Relaxed structures from a DFT study of Cl substituting for Ni at the (111) twin boundary in MnP-type NiSi

They can include metastable forms and reference structures, such as a clean host or a free molecule. Learned potentials proposed many of the starting structures, and made any amorphous part.

A bicrystal and its third vector (ClNi119Si120), relaxed in r2SCAN:
240
Lattice="10.3848 6.2326 0 -7.9396 6.2326 0 0 0 25.5217" pbc="T T T"
Ni 0.104 1.309 0
Ni -0.788 5.01 0
Ni 5.325 5.01 0
Ni -1.725 7.546 0
Ni 4.384 7.543 0
Ni 3.486 11.244 0
Si -4.018 7.241 1.133
Si 2.084 7.242 1.131
Si 8.196 7.242 1.134
Ni 2.186 2.548 1.294
Si -0.03 3.24 1.299
Si -2.474 4.263 1.336
Si 3.635 4.258 1.329
Ni 0.354 8.783 1.298
Ni 6.464 8.785 1.3
Si -1.858 9.477 1.305
Si 4.247 9.475 1.297
Si 1.799 10.493 1.333
Ni -4.695 5.038 1.536
Ni 1.412 5.038 1.529
Ni 7.519 5.04 1.555
Si -6.434 6.578 1.649
Si -0.327 6.579 1.651
Si 5.784 6.581 1.651
Ni -2.549 6.245 2.49
Ni 3.561 6.247 2.476
Ni 9.668 6.242 2.488
Ni -1.69 2.526 2.761
Ni -3.52 8.756 2.761
Ni 2.584 8.758 2.756
Si 2.142 2.167 3.494
Si 0.309 8.41 3.501
Si 6.425 8.405 3.504
Ni 0.433 3.692 3.664
Ni -1.402 9.927 3.683
Ni 4.711 9.925 3.661
Si -4.283 5.473 3.801
Si 1.82 5.48 3.788
Si 7.934 5.477 3.813
Si -1.815 4.498 3.895
Si 4.289 4.502 3.876
Si 2.458 10.725 3.891
Ni -6.516 6.236 3.998
Ni -0.408 6.243 4.002
Ni 5.705 6.24 3.998
Si -0.297 1.532 4.25
Si 3.981 7.764 4.238
Si -2.13 7.764 4.259
Ni -4.383 7.471 4.982
Ni 1.72 7.479 4.983
Ni 7.836 7.478 4.996
Ni -3.532 3.739 5.246
Ni 2.569 3.736 5.219
Ni 0.741 9.968 5.25
Si 4.589 9.656 5.946
Si 0.311 3.44 5.952
Si -1.513 9.665 5.969
Ni -1.397 4.97 6.189
Ni 4.721 4.966 6.161
Ni 2.884 11.188 6.176
Si -6.108 6.721 6.303
Si -0.004 6.736 6.314
Si 6.115 6.726 6.315
Si -3.645 5.731 6.402
Si 2.453 5.725 6.361
Si 8.575 5.73 6.404
Ni -0.418 1.267 6.542
Ni 3.856 7.493 6.517
Ni -2.261 7.499 6.56
Si 3.974 2.803 6.717
Si -2.123 2.798 6.759
Si 2.149 9.017 6.759
Ni 1.707 2.483 7.46
Ni -0.11 8.716 7.483
Ni 6.007 8.724 7.454
Ni -5.36 4.961 7.713
Ni 0.725 4.988 7.716
Ni 6.856 4.976 7.733
Si -1.517 4.699 8.489
Si 4.604 4.693 8.459
Si 2.769 10.913 8.468
Ni 2.869 6.236 8.626
Ni -3.252 6.211 8.746
Ni 8.986 6.213 8.719
Si -0.002 1.741 8.84
Si -1.822 7.96 8.846
Si 4.298 7.956 8.806
Si -5.51 6.953 8.858
Si 0.633 6.972 8.922
Si 6.756 6.988 8.891
Ni -2.239 2.535 9.043
Ni 3.835 2.512 8.978
Ni 2.03 8.756 9.049
Si -3.968 4.028 9.228
Si 2.159 4.075 9.172
Si 0.322 10.278 9.229
Ni -0.133 3.706 9.992
Ni 5.981 3.711 9.993
Ni 4.149 9.902 9.967
Ni -7.223 6.202 10.23
Ni 5.028 6.217 10.193
Ni -1.102 6.218 10.269
Si 2.774 6.026 10.92
Si -3.339 5.809 11.093
Si 8.903 5.896 11.079
Ni -5.117 7.327 11.103
Ni 1.029 7.449 11.179
Ni 7.163 7.437 11.155
Si -3.531 8.844 11.181
Si 0.643 1.949 11.424
Si -1.793 2.99 11.445
Ni -4.034 3.635 11.444
Ni 2.097 3.679 11.353
Si 4.908 8.143 11.423
Si 2.493 9.241 11.438
Ni 0.3 9.925 11.439
Si -1.138 8.207 11.451
Si -5.781 5.168 11.621
Si 0.395 5.231 11.622
Si 6.545 5.271 11.604
Ni -1.056 1.222 12.761
Cl 3.834 4.186 12.762
Ni -1.933 4.903 12.761
Ni -2.827 7.352 12.76
Ni 3.185 7.479 12.761
Ni 2.337 11.159 12.76
Si -5.781 5.168 13.901
Si 0.396 5.232 13.9
Si 6.546 5.271 13.918
Si 0.644 1.948 14.097
Si -1.794 2.989 14.076
Ni -4.034 3.634 14.076
Si 4.909 8.143 14.098
Si -1.138 8.206 14.07
Si 2.493 9.242 14.083
Ni 0.299 9.924 14.082
Ni 2.096 3.678 14.17
Ni 1.029 7.45 14.343
Si -3.53 8.843 14.342
Si -3.339 5.809 14.428
Si 8.904 5.896 14.442
Ni -5.117 7.327 14.421
Ni 7.164 7.437 14.367
Si 2.774 6.027 14.603
Ni -7.223 6.202 15.293
Ni -1.102 6.217 15.253
Ni 5.028 6.217 15.329
Ni -0.133 3.706 15.529
Ni 5.982 3.711 15.529
Ni 4.15 9.902 15.555
Si -3.968 4.028 16.292
Si 2.16 4.075 16.35
Si 0.323 10.278 16.292
Ni -2.239 2.535 16.477
Ni 3.835 2.512 16.543
Ni 2.031 8.756 16.472
Si 0.633 6.973 16.599
Si 6.756 6.988 16.63
Si -0.002 1.741 16.682
Si -5.51 6.954 16.664
Si -1.822 7.959 16.676
Si 4.297 7.956 16.716
Ni -3.252 6.211 16.775
Ni 8.986 6.213 16.802
Ni 2.869 6.236 16.897
Si -1.517 4.698 17.032
Si 4.604 4.692 17.063
Si 2.77 10.912 17.053
Ni -5.36 4.961 17.809
Ni 0.726 4.988 17.806
Ni 6.857 4.976 17.789
Ni -0.11 8.716 18.039
Ni 1.707 2.483 18.062
Ni 6.007 8.724 18.068
Si -2.123 2.798 18.762
Si 3.973 2.803 18.805
Si 2.149 9.017 18.763
Ni -0.418 1.267 18.98
Ni -2.262 7.498 18.962
Ni 3.856 7.493 19.004
Si -3.645 5.731 19.119
Si 8.576 5.73 19.117
Si 2.453 5.726 19.161
Si -6.108 6.721 19.218
Si -0.005 6.736 19.207
Si 6.114 6.726 19.207
Ni -1.397 4.97 19.332
Ni 2.884 11.188 19.345
Ni 4.721 4.966 19.361
Si 0.31 3.44 19.57
Si -1.514 9.665 19.552
Si 4.588 9.656 19.576
Ni -3.532 3.74 20.275
Ni 2.568 3.737 20.302
Ni 0.741 9.968 20.272
Ni -4.384 7.471 20.54
Ni 1.719 7.479 20.539
Ni 7.835 7.478 20.525
Si -0.297 1.533 21.272
Si -2.131 7.765 21.263
Si 3.981 7.765 21.283
Ni -6.516 6.236 21.523
Ni -0.408 6.243 21.518
Ni 5.705 6.24 21.523
Si -1.815 4.499 21.626
Si 4.289 4.503 21.645
Si 2.458 10.725 21.63
Si -4.282 5.473 21.721
Si 1.82 5.48 21.734
Si 7.934 5.477 21.709
Ni -1.402 9.927 21.84
Ni 0.432 3.692 21.859
Ni 4.711 9.925 21.861
Si 2.141 2.167 22.028
Si 0.308 8.411 22.022
Si 6.425 8.405 22.017
Ni -1.691 2.527 22.76
Ni -3.52 8.756 22.761
Ni 2.584 8.758 22.766
Ni -2.548 6.245 23.032
Ni 3.562 6.247 23.045
Ni 9.668 6.242 23.033
Si -6.434 6.578 23.871
Si -0.327 6.579 23.869
Si 5.784 6.581 23.87
Ni -4.695 5.038 23.986
Ni 1.412 5.038 23.993
Ni 7.519 5.04 23.967
Ni 2.186 2.548 24.228
Si -0.03 3.24 24.223
Si -2.474 4.263 24.186
Si 3.635 4.258 24.193
Ni 0.354 8.783 24.224
Ni 6.464 8.785 24.221
Si -1.858 9.477 24.217
Si 4.247 9.475 24.225
Si 1.799 10.493 24.189
Si -4.018 7.241 24.389
Si 2.084 7.242 24.391
Si 8.196 7.242 24.387

A bicrystal and its third vector (ClNi39Si40), relaxed in r2SCAN:
80
Lattice="6.1081 0 0 -1.8314 6.2326 0 -0.0001 -0.0001 25.7967" pbc="T T T"
Ni 0.108 1.321 0.001
Ni -0.787 5.018 0.001
Si 3.921 1.018 1.133
Ni 2.187 2.558 1.297
Si -0.029 3.25 1.304
Si 3.633 4.268 1.334
Ni 1.412 5.047 1.545
Si 1.506 0.356 1.652
Ni 5.392 0.02 2.486
Ni 4.417 2.534 2.762
Si 2.138 2.186 3.499
Ni 0.426 3.706 3.676
Si 1.82 5.489 3.8
Si 4.287 4.507 3.894
Ni 1.419 0.018 4
Si -0.3 1.542 4.256
Ni 3.551 1.259 4.985
Ni 2.567 3.75 5.24
Si 0.304 3.442 5.961
Ni -1.399 4.977 6.194
Si 1.825 0.511 6.305
Si 2.457 5.746 6.379
Ni 5.682 1.283 6.555
Si 3.97 2.81 6.747
Ni 1.708 2.496 7.471
Ni 0.736 4.983 7.715
Si 4.616 4.702 8.513
Ni 4.697 0.01 8.671
Si 2.424 0.732 8.873
Si 0.013 1.751 8.868
Ni 3.833 2.522 9.016
Si 2.147 4.067 9.192
Ni -0.14 3.702 10.069
Ni -1.108 6.224 10.274
Si 2.767 5.949 10.974
Ni 2.821 1.146 11.107
Si 4.409 2.646 11.263
Ni 2.139 3.649 11.359
Si 0.673 1.913 11.596
Si 0.448 5.238 11.71
Ni 5.036 1.134 12.9
Cl 3.809 4.158 12.9
Si 0.448 5.238 14.089
Si 0.673 1.913 14.203
Ni 2.139 3.649 14.44
Si 4.409 2.646 14.536
Ni 2.821 1.145 14.693
Si 2.767 5.949 14.825
Ni -1.108 6.224 15.526
Ni -0.14 3.701 15.73
Si 2.148 4.067 16.608
Ni 3.833 2.522 16.783
Si 2.424 0.732 16.927
Si 0.013 1.751 16.931
Ni 4.697 0.009 17.128
Si 4.616 4.702 17.286
Ni 0.736 4.982 18.084
Ni 1.708 2.496 18.328
Si 3.97 2.81 19.053
Ni 5.682 1.282 19.244
Si 2.457 5.746 19.42
Si 1.825 0.511 19.494
Ni -1.399 4.977 19.606
Si 0.304 3.442 19.839
Ni 2.567 3.749 20.56
Ni 3.551 1.259 20.814
Si -0.3 1.542 21.543
Ni 1.419 0.018 21.799
Si 4.287 4.506 21.905
Si 1.82 5.489 21.999
Ni 0.426 3.705 22.123
Si 2.138 2.186 22.3
Ni 4.417 2.534 23.037
Ni 5.392 0.02 23.314
Si 1.506 0.356 24.147
Ni 1.412 5.047 24.255
Ni 2.187 2.557 24.502
Si -0.029 3.249 24.495
Si 3.633 4.268 24.465
Si 3.921 1.018 24.666
